Relaxed structures from a DFT study of these cases:
- a 2-atom Sb cluster on monolayer WSe2
- a single Sb adatom on monolayer WSe2
- a 3-atom Sb cluster on monolayer WSe2
- a 4-atom Sb cluster on monolayer WSe2
- a 5-atom Sb cluster on monolayer WSe2
- a 6-atom Sb cluster on monolayer WSe2

They can include metastable forms and reference structures, such as a clean host or a free molecule. Learned potentials proposed many of the starting structures, and made any amorphous part.

A slab (Sb3Se32W16, net moment 1 μB), relaxed in rev-vdW-DF2:
51
Lattice="13.2181 0 0 6.609 11.4472 0 0 0 21.8338" pbc="T T F"
Se 1.652 0.953 1.992
Se 4.957 0.955 1.994
Se 8.261 0.955 1.988
Se 11.567 0.953 1.987
Se 3.305 3.816 1.993
Se 6.609 3.815 1.99
Se 9.912 3.815 1.988
Se 13.219 3.814 1.986
Se 4.956 6.68 1.997
Se 8.262 6.677 1.986
Se 11.565 6.678 1.986
Se 14.87 6.676 1.981
Se 6.607 9.539 1.989
Se 9.916 9.542 1.988
Se 13.219 9.541 1.987
Se 16.525 9.538 1.99
W -0.001 -0.001 3.673
W 3.304 -0.001 3.673
W 6.612 -0.001 3.671
W 9.914 0.005 3.667
W 4.957 2.864 3.674
W 8.261 2.861 3.672
W 11.566 2.862 3.667
W 14.869 2.862 3.672
W 6.616 5.722 3.67
W 9.914 5.723 3.668
W 13.217 5.723 3.664
W 16.513 5.726 3.671
W 4.961 8.59 3.68
W 8.264 8.584 3.665
W 11.568 8.585 3.668
W 14.867 8.579 3.664
Se 4.958 6.67 5.348
Se 11.567 6.676 5.349
Se 16.514 9.544 5.348
Se 1.651 0.954 5.355
Se 4.958 0.953 5.353
Se 8.262 0.954 5.354
Se 11.564 0.956 5.354
Se 3.302 3.817 5.355
Se 6.611 3.816 5.355
Se 9.915 3.816 5.35
Se 13.215 3.818 5.35
Se 8.265 6.678 5.353
Se 14.862 6.679 5.354
Se 6.618 9.541 5.356
Se 9.915 9.536 5.351
Se 13.221 9.536 5.352
Sb 18.116 10.098 8.569
Sb 15.739 8.501 8.676
Sb 5.024 7.388 8.758

A slab (Sb3Se32W16, net moment 1 μB), relaxed in PBEsol:
51
Lattice="13.0828 0 0 6.5414 11.33 0 0 0 21.6103" pbc="T T F"
Se 1.635 0.942 1.955
Se 4.908 0.944 1.956
Se 8.178 0.943 1.961
Se 11.446 0.944 1.96
Se 3.272 3.778 1.954
Se 6.543 3.777 1.956
Se 9.813 3.778 1.961
Se 13.08 3.777 1.957
Se 4.906 6.612 1.957
Se 8.179 6.611 1.963
Se 11.447 6.61 1.958
Se 14.717 6.61 1.96
Se 6.54 9.44 1.962
Se 9.814 9.439 1.964
Se 13.081 9.438 1.965
Se 16.355 9.44 1.965
W 0 0.001 3.631
W 3.272 0.004 3.629
W 6.541 0 3.632
W 9.813 0 3.635
W 1.636 2.832 3.625
W 4.906 2.833 3.628
W 8.176 2.833 3.632
W 11.449 2.832 3.633
W 3.272 5.664 3.629
W 6.536 5.665 3.629
W 9.819 5.666 3.634
W 13.082 5.664 3.631
W 4.909 8.495 3.639
W 8.176 8.502 3.638
W 11.445 8.493 3.64
W 14.718 8.495 3.636
Se 1.635 0.949 5.3
Se 4.907 0.948 5.302
Se 8.176 0.945 5.306
Se 11.448 0.945 5.306
Se 3.269 3.775 5.3
Se 6.539 3.777 5.303
Se 9.812 3.774 5.306
Se 13.087 3.775 5.302
Se 4.909 6.603 5.309
Se 8.174 6.613 5.308
Se 11.442 6.607 5.317
Se 14.719 6.604 5.304
Se 6.542 9.446 5.312
Se 9.811 9.449 5.307
Se 13.082 9.442 5.308
Se 16.353 9.441 5.309
Sb 6.911 7.236 8.382
Sb 9.758 7.374 8.352
Sb 8.446 5.245 9.386

A slab (Sb3Se32W16, net moment 1 μB), relaxed in rev-vdW-DF2:
51
Lattice="13.2181 0 0 6.609 11.4472 0 0 0 21.8338" pbc="T T F"
Se 1.653 0.952 1.988
Se 4.959 0.954 1.99
Se 8.261 0.954 1.995
Se 11.563 0.955 1.991
Se 3.306 3.817 1.987
Se 6.61 3.812 1.987
Se 9.912 3.814 1.991
Se 13.217 3.814 1.987
Se 4.952 6.678 1.985
Se 8.263 6.678 1.982
Se 11.567 6.678 1.986
Se 14.873 6.679 1.99
Se 6.605 9.542 1.986
Se 9.918 9.541 1.987
Se 13.218 9.539 1.996
Se 16.522 9.54 1.995
W 3.306 0.002 3.67
W 6.608 0 3.676
W 9.914 0.001 3.676
W 13.217 0.001 3.67
W 1.653 2.86 3.668
W 4.956 2.863 3.67
W 8.26 2.864 3.674
W 11.568 2.863 3.671
W 3.305 5.721 3.67
W 6.605 5.724 3.661
W 9.918 5.725 3.665
W 13.219 5.721 3.666
W 4.959 8.583 3.672
W 8.261 8.591 3.663
W 11.564 8.582 3.674
W 14.87 8.583 3.675
Se 8.257 6.686 5.333
Se 1.652 0.955 5.351
Se 4.956 0.957 5.354
Se 8.261 0.955 5.356
Se 11.568 0.956 5.355
Se 3.303 3.813 5.352
Se 6.607 3.82 5.354
Se 9.913 3.816 5.356
Se 13.221 3.815 5.352
Se 4.962 6.674 5.352
Se 11.566 6.673 5.353
Se 14.869 6.674 5.353
Se 6.611 9.54 5.353
Se 9.91 9.54 5.352
Se 13.216 9.537 5.356
Se 16.525 9.537 5.355
Sb 6.94 6.961 8.588
Sb 9.801 7.279 8.578
Sb 8.634 4.902 9.209

A slab (Sb4Se32W16), relaxed in r2SCAN+rVV10:
52
Lattice="13.1976 0 0 6.5988 11.4295 0 0 0 21.8" pbc="T T F"
Se 4.949 0.949 1.999
Se 1.65 0.952 2.006
Se 8.249 0.951 2.002
Se 11.55 0.953 2.006
Se 3.293 3.808 1.998
Se 6.601 3.809 1.994
Se 9.9 3.81 2.001
Se 13.2 3.805 2.002
Se 4.948 6.67 1.995
Se 8.248 6.674 1.997
Se 11.549 6.672 2.001
Se 14.846 6.668 1.997
Se 6.604 9.526 2.004
Se 9.899 9.52 2.007
Se 13.194 9.525 2.004
Se 16.498 9.527 2.001
W 0 -0.001 3.67
W 6.598 0.002 3.666
W 9.897 0 3.667
W 1.65 2.855 3.671
W 4.948 2.859 3.655
W 8.247 2.858 3.663
W 11.547 2.858 3.668
W 3.298 5.715 3.658
W 6.595 5.713 3.656
W 9.895 5.715 3.661
W 13.2 5.712 3.66
W 4.949 8.572 3.663
W 8.246 8.57 3.67
W 11.55 8.57 3.675
W 14.848 8.571 3.663
W 9.899 11.428 3.667
Se 1.653 0.949 5.336
Se 4.949 0.961 5.325
Se 8.248 0.956 5.33
Se 11.547 0.953 5.332
Se 3.305 3.813 5.326
Se 6.596 3.811 5.323
Se 9.895 3.813 5.33
Se 13.198 3.812 5.331
Se 4.948 6.666 5.324
Se 8.241 6.663 5.323
Se 11.551 6.657 5.323
Se 14.85 6.666 5.327
Se 6.595 9.524 5.333
Se 9.898 9.525 5.335
Se 13.207 9.527 5.332
Se 16.498 9.523 5.329
Sb 11.041 10.6 8.673
Sb 9.675 7.057 8.755
Sb 12.241 8.103 8.834
Sb 8.842 9.445 9.881

A slab (Sb4Se32W16), relaxed in r2SCAN+rVV10:
52
Lattice="13.1976 0 0 6.5988 11.4295 0 0 0 21.8" pbc="T T F"
Se 1.654 0.954 2.003
Se 4.946 0.954 2.002
Se 8.252 0.953 1.999
Se 11.545 0.954 1.999
Se 3.3 3.81 2.007
Se 6.598 3.809 2.002
Se 9.899 3.816 1.997
Se 13.198 3.81 2.002
Se 4.948 6.667 2.003
Se 8.25 6.664 1.998
Se 11.548 6.663 1.999
Se 14.849 6.668 2.005
Se 6.595 9.523 1.997
Se 9.899 9.531 1.998
Se 13.204 9.522 1.997
Se 16.496 9.521 2.003
W 3.299 0 3.67
W 4.95 2.856 3.669
W 8.251 2.861 3.661
W 11.543 2.862 3.662
W 14.845 2.856 3.669
W 3.299 5.714 3.67
W 6.599 5.715 3.664
W 9.897 5.718 3.666
W 13.196 5.714 3.666
W 4.951 8.57 3.667
W 8.248 8.572 3.657
W 11.547 8.572 3.657
W 14.845 8.571 3.67
W 6.6 11.426 3.659
W 13.195 11.426 3.659
W 16.496 11.424 3.666
Se 1.645 0.95 5.332
Se 4.954 0.95 5.332
Se 8.244 0.952 5.318
Se 11.552 0.952 5.318
Se 3.3 3.809 5.332
Se 6.602 3.811 5.331
Se 9.897 3.816 5.329
Se 13.195 3.811 5.332
Se 4.952 6.666 5.332
Se 8.247 6.673 5.328
Se 11.549 6.674 5.328
Se 14.846 6.665 5.333
Se 6.605 9.525 5.328
Se 9.899 9.519 5.326
Se 13.191 9.526 5.329
Se 16.499 9.52 5.332
Sb 17.94 11.188 8.696
Sb 15.177 11.211 8.751
Sb 8.613 2.576 9
Sb 11.37 2.53 9.131

A slab (Sb4Se32W16), relaxed in r2SCAN+rVV10:
52
Lattice="13.1976 0 0 6.5988 11.4295 0 0 0 21.8" pbc="T T F"
Se 1.649 0.951 2
Se 4.947 0.951 2.003
Se 8.248 0.953 2.003
Se 11.548 0.952 2
Se 3.302 3.81 1.998
Se 6.599 3.809 2.003
Se 9.898 3.809 2.002
Se 13.196 3.81 1.997
Se 4.951 6.667 1.998
Se 8.248 6.667 2
Se 11.547 6.665 1.997
Se 14.848 6.667 1.997
Se 6.6 9.525 2.001
Se 9.897 9.525 2
Se 13.199 9.526 1.998
Se 16.498 9.526 1.998
W 3.298 -0.001 3.668
W 6.598 -0.001 3.667
W 9.899 0 3.666
W 13.197 0.002 3.666
W 4.948 2.857 3.667
W 8.248 2.857 3.668
W 11.548 2.857 3.665
W 14.847 2.861 3.66
W 3.299 5.715 3.662
W 6.599 5.715 3.666
W 9.899 5.715 3.665
W 13.198 5.715 3.662
W 4.948 8.571 3.663
W 8.25 8.57 3.666
W 11.551 8.57 3.66
W 14.847 8.572 3.662
Se 1.647 0.96 5.327
Se 4.948 0.952 5.334
Se 8.249 0.952 5.332
Se 11.547 0.954 5.334
Se 3.297 3.811 5.329
Se 6.598 3.81 5.332
Se 9.899 3.81 5.331
Se 13.199 3.811 5.329
Se 4.948 6.667 5.328
Se 8.249 6.666 5.334
Se 11.55 6.667 5.329
Se 14.847 6.667 5.328
Se 6.598 9.524 5.327
Se 9.903 9.519 5.328
Se 13.198 9.522 5.329
Se 16.496 9.523 5.329
Sb 5.162 8.683 8.603
Sb 8.44 10.592 8.557
Sb 7.771 7.99 9.246
Sb 19.046 11.293 9.251

A slab (Sb4Se32W16), relaxed in r2SCAN+rVV10:
52
Lattice="13.1976 0 0 6.5988 11.4295 0 0 0 21.8" pbc="T T F"
Se 1.652 0.952 2.004
Se 4.949 0.952 2.001
Se 8.248 0.953 2
Se 11.549 0.954 2.002
Se 3.297 3.81 1.999
Se 6.6 3.81 1.998
Se 9.899 3.809 2.002
Se 13.198 3.809 2.003
Se 4.949 6.666 1.997
Se 8.249 6.665 1.997
Se 11.548 6.667 2
Se 14.846 6.667 1.999
Se 6.598 9.526 1.997
Se 9.899 9.525 1.999
Se 13.196 9.526 2
Se 16.497 9.526 1.997
W 0.001 -0.001 3.666
W 3.301 -0.001 3.668
W 6.6 0.002 3.666
W 9.897 0 3.664
W 1.651 2.857 3.668
W 4.949 2.86 3.661
W 8.248 2.857 3.665
W 11.548 2.857 3.668
W 3.3 5.715 3.663
W 6.599 5.715 3.663
W 9.898 5.715 3.665
W 13.197 5.716 3.666
W 4.95 8.571 3.661
W 8.245 8.569 3.659
W 11.547 8.57 3.665
W 14.849 8.572 3.662
Se 1.651 0.951 5.334
Se 4.951 0.958 5.329
Se 8.25 0.954 5.334
Se 11.547 0.951 5.331
Se 3.301 3.812 5.33
Se 6.598 3.811 5.329
Se 9.897 3.811 5.332
Se 13.198 3.811 5.333
Se 4.949 6.668 5.328
Se 8.247 6.667 5.329
Se 11.547 6.666 5.334
Se 14.849 6.668 5.329
Se 6.598 9.522 5.328
Se 9.893 9.518 5.326
Se 13.198 9.524 5.327
Se 16.499 9.524 5.326
Sb 14.691 8.795 8.628
Sb 11.311 10.524 8.575
Sb 12.12 7.959 9.249
Sb 13.86 11.36 9.277

A slab (Sb4Se32W16), relaxed in r2SCAN+rVV10:
52
Lattice="13.1976 0 0 6.5988 11.4295 0 0 0 21.8" pbc="T T F"
Se 1.65 0.952 2.005
Se 4.948 0.952 2.001
Se 8.249 0.953 2.001
Se 11.55 0.952 2.002
Se 3.3 3.809 2
Se 6.6 3.81 2.001
Se 9.898 3.81 2.001
Se 13.198 3.809 2
Se 4.951 6.668 2
Se 8.249 6.669 2.002
Se 11.548 6.668 2
Se 14.848 6.667 1.994
Se 6.6 9.525 2.006
Se 9.898 9.525 2.005
Se 13.197 9.525 2
Se 16.498 9.525 2
W 3.299 0 3.668
W 6.598 0 3.664
W 9.897 0 3.664
W 13.196 0 3.669
W 1.649 2.858 3.666
W 4.948 2.857 3.664
W 8.248 2.857 3.665
W 11.547 2.857 3.664
W 3.299 5.714 3.66
W 6.598 5.714 3.664
W 9.897 5.714 3.664
W 13.197 5.714 3.661
W 8.248 8.57 3.668
W 11.548 8.571 3.666
W 14.847 8.572 3.66
W 18.144 8.571 3.666
Se 1.65 0.955 5.331
Se 4.951 0.954 5.33
Se 8.249 0.952 5.328
Se 11.546 0.954 5.33
Se 3.301 3.812 5.329
Se 6.599 3.81 5.328
Se 9.899 3.81 5.328
Se 13.197 3.812 5.328
Se 4.948 6.665 5.328
Se 8.249 6.665 5.33
Se 11.55 6.665 5.328
Se 14.848 6.668 5.317
Se 6.597 9.523 5.33
Se 9.9 9.524 5.331
Se 13.201 9.525 5.327
Se 16.494 9.524 5.329
Sb 14.782 5.05 8.844
Sb 16.271 7.448 8.846
Sb 13.45 7.538 8.804
Sb 14.801 6.698 11.146

A slab (Sb4Se32W16), relaxed in r2SCAN+rVV10:
52
Lattice="13.1976 0 0 6.5988 11.4295 0 0 0 21.8" pbc="T T F"
Se 1.65 0.954 2.001
Se 4.948 0.954 1.998
Se 8.248 0.952 1.994
Se 11.55 0.954 1.998
Se 3.299 3.81 2.004
Se 6.597 3.811 1.998
Se 9.9 3.811 1.998
Se 13.198 3.81 2.004
Se 4.948 6.667 2.001
Se 8.249 6.668 2
Se 11.549 6.666 2.001
Se 14.847 6.667 2.004
Se 6.599 9.524 2
Se 9.898 9.524 2
Se 13.198 9.523 1.998
Se 16.497 9.522 1.998
W 0 0 3.664
W 3.299 0 3.664
W 6.597 -0.001 3.66
W 9.899 -0.001 3.66
W 1.65 2.857 3.668
W 4.95 2.857 3.666
W 8.248 2.859 3.66
W 11.547 2.857 3.666
W 3.3 5.715 3.669
W 6.599 5.715 3.664
W 9.898 5.715 3.664
W 13.197 5.715 3.668
W 4.949 8.572 3.664
W 8.248 8.572 3.665
W 11.547 8.572 3.664
W 14.847 8.573 3.666
Se 4.95 0.95 5.33
Se 11.547 0.95 5.329
Se 1.65 0.951 5.331
Se 8.249 0.953 5.316
Se 3.301 3.809 5.333
Se 6.602 3.81 5.329
Se 9.895 3.81 5.33
Se 13.196 3.809 5.333
Se 4.951 6.668 5.331
Se 8.248 6.667 5.33
Se 11.546 6.668 5.331
Se 14.847 6.669 5.333
Se 6.599 9.525 5.33
Se 9.898 9.525 5.33
Se 13.196 9.527 5.329
Se 16.498 9.527 5.329
Sb 6.844 1.778 8.834
Sb 9.665 1.757 8.834
Sb 14.835 10.754 8.836
Sb 8.248 0.955 11.15

A slab (Sb4Se32W16), relaxed in PBEsol:
52
Lattice="13.0828 0 0 6.5414 11.33 0 0 0 21.6103" pbc="T T F"
Se 1.633 0.94 1.963
Se 4.902 0.942 1.964
Se 8.177 0.944 1.962
Se 11.449 0.942 1.961
Se 3.273 3.776 1.956
Se 6.541 3.777 1.962
Se 9.811 3.776 1.959
Se 13.082 3.776 1.954
Se 4.909 6.611 1.958
Se 8.175 6.612 1.961
Se 11.446 6.609 1.954
Se 14.719 6.61 1.953
Se 6.544 9.443 1.967
Se 9.808 9.442 1.963
Se 13.084 9.444 1.956
Se 16.356 9.443 1.958
W 9.814 0 3.634
W 13.08 0.003 3.641
W 4.904 2.832 3.633
W 8.177 2.833 3.634
W 11.448 2.832 3.631
W 14.718 2.837 3.627
W 6.543 5.667 3.634
W 9.812 5.666 3.631
W 13.083 5.665 3.626
W 16.352 5.666 3.627
W 4.905 8.497 3.632
W 8.178 8.494 3.641
W 11.451 8.495 3.627
W 14.718 8.496 3.627
W 9.809 11.328 3.64
W 13.082 11.329 3.633
Se 4.906 0.944 5.309
Se 8.176 0.944 5.306
Se 11.444 0.949 5.313
Se 1.633 0.952 5.308
Se 3.268 3.78 5.303
Se 6.541 3.777 5.306
Se 9.814 3.778 5.304
Se 13.084 3.78 5.301
Se 4.903 6.61 5.305
Se 8.179 6.603 5.313
Se 11.451 6.608 5.301
Se 14.717 6.608 5.301
Se 6.539 9.44 5.316
Se 9.818 9.435 5.308
Se 13.085 9.438 5.303
Se 16.353 9.438 5.305
Sb 5.152 8.631 8.417
Sb 8.382 10.505 8.36
Sb 7.725 7.939 9.136
Sb 18.913 11.205 9.146

A slab (Sb4Se32W16), relaxed in rev-vdW-DF2:
52
Lattice="13.2181 0 0 6.609 11.4472 0 0 0 21.8338" pbc="T T F"
Se 1.652 0.952 1.99
Se 4.955 0.953 1.994
Se 8.261 0.954 1.993
Se 11.566 0.954 1.989
Se 3.307 3.815 1.987
Se 6.609 3.815 1.993
Se 9.912 3.815 1.991
Se 13.216 3.816 1.986
Se 4.959 6.677 1.987
Se 8.261 6.678 1.989
Se 11.565 6.676 1.986
Se 14.87 6.678 1.985
Se 6.611 9.54 1.991
Se 9.912 9.54 1.99
Se 13.219 9.542 1.987
Se 16.523 9.541 1.987
W 6.608 -0.001 3.673
W 9.915 0 3.671
W 13.216 0.003 3.673
W 4.956 2.862 3.673
W 8.261 2.862 3.674
W 11.567 2.862 3.67
W 14.87 2.866 3.665
W 3.304 5.724 3.666
W 6.61 5.725 3.671
W 9.914 5.724 3.67
W 13.218 5.724 3.667
W 4.955 8.585 3.668
W 8.263 8.582 3.673
W 11.569 8.583 3.665
W 14.87 8.585 3.666
W 9.911 11.446 3.675
Se 4.955 6.678 5.349
Se 14.87 6.677 5.349
Se 16.522 9.537 5.349
Se 1.649 0.962 5.35
Se 4.956 0.953 5.356
Se 8.262 0.953 5.354
Se 11.564 0.956 5.357
Se 3.302 3.818 5.351
Se 6.608 3.817 5.354
Se 9.916 3.817 5.353
Se 13.219 3.818 5.35
Se 8.262 6.675 5.358
Se 11.568 6.677 5.35
Se 6.608 9.539 5.352
Se 9.919 9.533 5.35
Se 13.219 9.536 5.351
Sb 8.478 10.622 8.516
Sb 5.196 8.714 8.568
Sb 7.812 8.01 9.229
Sb 19.099 11.334 9.234

A slab (Sb4Se32W16), relaxed in PBEsol:
52
Lattice="13.0828 0 0 6.5414 11.33 0 0 0 21.6103" pbc="T T F"
Se 1.635 0.947 1.96
Se 4.905 0.947 1.959
Se 8.176 0.944 1.956
Se 11.449 0.947 1.959
Se 3.271 3.777 1.964
Se 6.538 3.777 1.959
Se 9.815 3.777 1.959
Se 13.083 3.776 1.964
Se 4.904 6.608 1.96
Se 8.177 6.61 1.959
Se 11.45 6.608 1.96
Se 14.718 6.609 1.964
Se 6.542 9.441 1.959
Se 9.811 9.441 1.959
Se 13.084 9.44 1.959
Se 16.352 9.439 1.959
W 0.001 -0.001 3.631
W 3.27 -0.001 3.631
W 6.54 -0.001 3.629
W 9.813 -0.001 3.628
W 1.635 2.832 3.637
W 4.907 2.832 3.636
W 8.177 2.834 3.628
W 11.446 2.832 3.636
W 3.271 5.665 3.637
W 6.542 5.666 3.631
W 9.812 5.666 3.631
W 13.082 5.665 3.636
W 4.907 8.497 3.631
W 8.177 8.498 3.633
W 11.447 8.497 3.631
W 14.718 8.499 3.636
Se 1.635 0.941 5.306
Se 4.907 0.941 5.307
Se 8.177 0.945 5.297
Se 11.446 0.94 5.307
Se 3.272 3.776 5.309
Se 6.545 3.777 5.307
Se 9.808 3.777 5.307
Se 13.082 3.776 5.309
Se 4.909 6.611 5.306
Se 8.177 6.609 5.305
Se 11.445 6.611 5.306
Se 14.718 6.611 5.309
Se 6.541 9.442 5.305
Se 9.813 9.442 5.305
Se 13.08 9.444 5.307
Se 16.356 9.445 5.307
Sb 6.772 1.768 8.686
Sb 9.592 1.75 8.686
Sb 14.707 10.647 8.687
Sb 8.177 0.947 11.004

A slab (Sb4Se32W16), relaxed in rev-vdW-DF2:
52
Lattice="13.2181 0 0 6.609 11.4472 0 0 0 21.8338" pbc="T T F"
Se 1.652 0.956 1.99
Se 4.955 0.956 1.988
Se 8.261 0.953 1.982
Se 11.568 0.956 1.987
Se 3.304 3.816 1.994
Se 6.606 3.817 1.987
Se 9.917 3.817 1.987
Se 13.218 3.816 1.994
Se 4.955 6.676 1.99
Se 8.262 6.678 1.989
Se 11.567 6.676 1.99
Se 14.87 6.677 1.994
Se 6.609 9.539 1.989
Se 9.913 9.539 1.989
Se 13.219 9.537 1.988
Se 16.522 9.536 1.987
W 0.001 0 3.669
W 3.304 0 3.669
W 6.607 -0.001 3.665
W 9.915 -0.001 3.664
W 1.652 2.861 3.675
W 4.958 2.861 3.673
W 8.261 2.864 3.664
W 11.565 2.861 3.673
W 3.305 5.724 3.675
W 6.609 5.724 3.67
W 9.914 5.724 3.67
W 13.217 5.724 3.675
W 4.957 8.585 3.67
W 8.261 8.585 3.671
W 11.565 8.585 3.669
W 14.87 8.587 3.672
Se 8.262 0.954 5.337
Se 1.652 0.951 5.353
Se 4.958 0.951 5.352
Se 11.564 0.95 5.351
Se 3.306 3.815 5.356
Se 6.613 3.816 5.351
Se 9.91 3.816 5.352
Se 13.217 3.815 5.356
Se 4.959 6.679 5.354
Se 8.261 6.678 5.352
Se 11.564 6.679 5.353
Se 14.87 6.679 5.356
Se 6.609 9.539 5.352
Se 9.914 9.539 5.352
Se 13.216 9.542 5.352
Se 16.525 9.542 5.351
Sb 6.843 1.786 8.816
Sb 9.691 1.768 8.816
Sb 14.86 10.757 8.817
Sb 8.262 0.956 11.152

A slab (Sb5Se32W16, net moment 1 μB), relaxed in r2SCAN+rVV10:
53
Lattice="13.1976 0 0 6.5988 11.4295 0 0 0 21.8" pbc="T T F"
Se 1.648 0.95 2.001
Se 4.944 0.955 1.991
Se 8.252 0.95 1.989
Se 11.55 0.952 2.002
Se 3.297 3.812 1.997
Se 6.595 3.814 1.992
Se 9.902 3.813 1.995
Se 13.197 3.812 2.002
Se 4.95 6.669 2.003
Se 8.251 6.668 2.004
Se 11.549 6.666 2.002
Se 14.845 6.667 2.003
Se 6.601 9.523 2.007
Se 9.899 9.521 2.003
Se 13.197 9.52 1.995
Se 16.498 9.522 2.003
W 6.597 0.005 3.65
W 0 0 3.67
W 3.302 0.002 3.664
W 9.898 0 3.664
W 1.652 2.856 3.663
W 4.948 2.858 3.659
W 8.243 2.857 3.65
W 11.548 2.857 3.666
W 3.301 5.714 3.665
W 6.598 5.712 3.665
W 9.9 5.714 3.668
W 13.197 5.715 3.671
W 4.949 8.572 3.671
W 8.251 8.57 3.671
W 11.55 8.57 3.667
W 14.847 8.573 3.666
Se 1.653 0.953 5.332
Se 4.953 0.955 5.326
Se 8.243 0.955 5.321
Se 11.545 0.953 5.334
Se 3.301 3.808 5.33
Se 6.598 3.805 5.326
Se 9.887 3.804 5.319
Se 13.201 3.806 5.331
Se 4.95 6.664 5.333
Se 8.248 6.663 5.335
Se 11.548 6.667 5.341
Se 14.851 6.666 5.333
Se 6.599 9.525 5.337
Se 9.902 9.528 5.332
Se 13.197 9.537 5.318
Se 16.495 9.527 5.334
Sb 11.078 4.376 8.697
Sb 13.283 8.295 8.701
Sb 13.521 5.568 8.919
Sb 10.671 8.801 8.904
Sb 9.313 6.376 8.951

A slab (Sb5Se32W16, net moment 1 μB), relaxed in r2SCAN+rVV10:
53
Lattice="13.1976 0 0 6.5988 11.4295 0 0 0 21.8" pbc="T T F"
Se 1.651 0.951 2
Se 4.951 0.954 2.005
Se 8.248 0.954 2.005
Se 11.547 0.951 2
Se 3.301 3.807 1.998
Se 6.599 3.813 2.007
Se 9.897 3.807 1.998
Se 13.198 3.809 1.998
Se 4.951 6.667 2.001
Se 8.247 6.668 2.001
Se 11.55 6.668 1.997
Se 14.846 6.669 1.997
Se 6.599 9.524 1.999
Se 9.899 9.525 2.002
Se 13.198 9.527 2.003
Se 16.497 9.525 2.002
W -0.001 0 3.663
W 3.3 -0.001 3.666
W 6.598 0 3.669
W 9.897 -0.001 3.666
W 1.649 2.857 3.662
W 4.948 2.858 3.668
W 8.248 2.858 3.668
W 11.547 2.857 3.662
W 6.598 5.718 3.672
W 9.902 5.712 3.657
W 13.197 5.714 3.662
W 16.492 5.712 3.657
W 4.948 8.572 3.665
W 8.248 8.572 3.665
W 11.548 8.57 3.664
W 14.846 8.57 3.665
Se 1.651 0.954 5.327
Se 4.949 0.953 5.332
Se 8.249 0.953 5.332
Se 11.547 0.954 5.327
Se 3.297 3.812 5.328
Se 6.599 3.812 5.335
Se 9.901 3.812 5.328
Se 13.198 3.81 5.326
Se 4.941 6.668 5.327
Se 8.258 6.668 5.327
Se 11.549 6.665 5.327
Se 14.847 6.665 5.327
Se 6.599 9.522 5.327
Se 9.9 9.524 5.33
Se 13.198 9.522 5.33
Se 16.497 9.524 5.331
Sb 6.601 7.35 8.423
Sb 0.019 0.028 8.684
Sb 8.499 9.343 9.125
Sb 17.932 9.355 9.174
Sb 6.646 10.154 11.175

A slab (Sb5Se32W16, net moment 1 μB), relaxed in r2SCAN+rVV10:
53
Lattice="13.1976 0 0 6.5988 11.4295 0 0 0 21.8" pbc="T T F"
Se 1.649 0.953 2.002
Se 4.951 0.952 1.998
Se 8.251 0.951 1.997
Se 11.547 0.952 2.004
Se 3.298 3.81 2.002
Se 6.597 3.812 1.995
Se 9.902 3.811 1.998
Se 13.198 3.809 2.004
Se 4.947 6.666 2
Se 8.248 6.665 1.998
Se 11.548 6.665 1.998
Se 14.848 6.666 2.002
Se 6.597 9.527 1.998
Se 9.897 9.525 1.995
Se 13.199 9.523 1.997
Se 16.496 9.526 2
W 0 -0.001 3.668
W 9.897 0 3.67
W 1.651 2.857 3.669
W 4.951 2.859 3.663
W 8.248 2.861 3.657
W 11.547 2.857 3.668
W 3.3 5.714 3.669
W 6.598 5.715 3.664
W 9.899 5.715 3.664
W 13.197 5.716 3.667
W 4.95 8.572 3.663
W 8.246 8.572 3.66
W 11.545 8.57 3.658
W 14.848 8.572 3.666
W 9.899 11.428 3.663
W 13.202 11.428 3.664
Se 1.652 0.95 5.332
Se 4.953 0.953 5.323
Se 8.247 0.96 5.328
Se 11.548 0.952 5.335
Se 3.302 3.808 5.334
Se 6.601 3.809 5.33
Se 9.895 3.81 5.329
Se 13.197 3.811 5.333
Se 4.95 6.669 5.331
Se 8.248 6.669 5.328
Se 11.547 6.67 5.331
Se 14.847 6.668 5.334
Se 6.599 9.522 5.331
Se 9.895 9.521 5.327
Se 13.195 9.521 5.324
Se 16.498 9.522 5.333
Sb 14.424 10.691 8.538
Sb 3.813 0.138 8.752
Sb 12.048 9.25 9.124
Sb 6.263 1.471 9.397
Sb 11.589 11.118 11.262

A slab (Sb5Se32W16, net moment 1 μB), relaxed in PBEsol:
53
Lattice="13.0828 0 0 6.5414 11.33 0 0 0 21.6103" pbc="T T F"
Se 4.899 0.947 1.944
Se 8.183 0.94 1.943
Se 6.536 3.782 1.945
Se 1.632 0.94 1.959
Se 11.451 0.946 1.963
Se 3.267 3.78 1.952
Se 9.819 3.782 1.957
Se 13.079 3.782 1.964
Se 4.907 6.613 1.961
Se 8.182 6.609 1.967
Se 11.449 6.608 1.97
Se 14.711 6.609 1.965
Se 6.545 9.439 1.97
Se 9.814 9.436 1.967
Se 13.082 9.433 1.957
Se 16.354 9.437 1.964
W 0.001 0 3.639
W 3.275 0.004 3.629
W 6.538 0.007 3.61
W 9.811 0.001 3.63
W 1.637 2.832 3.627
W 4.904 2.834 3.621
W 8.169 2.832 3.611
W 11.448 2.833 3.638
W 3.272 5.664 3.63
W 6.54 5.66 3.631
W 9.815 5.664 3.642
W 13.081 5.665 3.647
W 4.906 8.496 3.64
W 8.181 8.494 3.644
W 11.45 8.496 3.641
W 14.717 8.496 3.638
Se 1.641 0.947 5.305
Se 8.168 0.949 5.291
Se 11.444 0.943 5.309
Se 4.912 0.95 5.297
Se 3.273 3.774 5.301
Se 6.539 3.769 5.297
Se 9.796 3.768 5.297
Se 13.09 3.772 5.313
Se 4.906 6.603 5.307
Se 8.173 6.602 5.316
Se 11.446 6.61 5.331
Se 14.725 6.605 5.315
Se 6.542 9.442 5.313
Se 9.816 9.45 5.314
Se 16.352 9.446 5.31
Se 13.083 9.46 5.296
Sb 10.941 4.339 8.458
Sb 13.137 8.258 8.471
Sb 9.173 6.338 8.725
Sb 10.515 8.746 8.694
Sb 13.35 5.555 8.771
